Relaxed crystal structures

RbY2AsS2 (P-3m1), relaxed in r2SCAN+rVV10:
{"group": "P-3m1", "cell": {"a": 4.074, "c": 10.954}, "sites": [["Rb", "1a", 0, 0, 0], ["As", "1b", 0, 0, 0.5], ["S", "2d", "1/3", "2/3", 0.2121], ["Y", "2d", "2/3", "1/3", 0.344]]}

RbLa2AsS2 (P-3m1), relaxed in r2SCAN+rVV10:
{"group": "P-3m1", "cell": {"a": 4.327, "c": 11.148}, "sites": [["Rb", "1a", 0, 0, 0], ["As", "1b", 0, 0, 0.5], ["S", "2d", "1/3", "2/3", 0.2033], ["La", "2d", "2/3", "1/3", 0.3368]]}

RbAc2AsS2 (P-3m1), relaxed in r2SCAN+rVV10:
{"group": "P-3m1", "cell": {"a": 4.482, "c": 11.286}, "sites": [["Rb", "1a", 0, 0, 0], ["As", "1b", 0, 0, 0.5], ["S", "2d", "1/3", "2/3", 0.1969], ["Ac", "2d", "2/3", "1/3", 0.3332]]}

Rb2La3AsS4 (R-3m), relaxed in r2SCAN+rVV10:
{"group": "R-3m", "cell": {"a": 4.315, "c": 56.222}, "sites": [["As", "3a", 0, 0, 0], ["La", "6c", 0, 0, 0.3009], ["S", "6c", 0, 0, 0.3923], ["Rb", "6c", 0, 0, 0.0994], ["S", "6c", 0, 0, 0.1937], ["La", "3b", 0, 0, 0.5]]}

Rb2Ac3AsS4 (R-3m), relaxed in r2SCAN+rVV10:
{"group": "R-3m", "cell": {"a": 4.465, "c": 56.695}, "sites": [["As", "3a", 0, 0, 0], ["Ac", "6c", 0, 0, 0.3], ["S", "6c", 0, 0, 0.3939], ["Rb", "6c", 0, 0, 0.0999], ["S", "6c", 0, 0, 0.1942], ["Ac", "3b", 0, 0, 0.5]]}

Rb2Ac3AsS4 (P63/mmc), relaxed in r2SCAN+rVV10:
{"group": "P6_3/mmc", "cell": {"a": 4.446, "c": 38.255}, "sites": [["Ac", "2a", 0, 0, 0], ["S", "4f", "1/3", "2/3", 0.0411], ["Rb", "4f", "2/3", "1/3", 0.0995], ["S", "4e", 0, 0, 0.1578], ["Ac", "4f", "1/3", "2/3", 0.1985], ["As", "2d", "2/3", "1/3", 0.25]]}
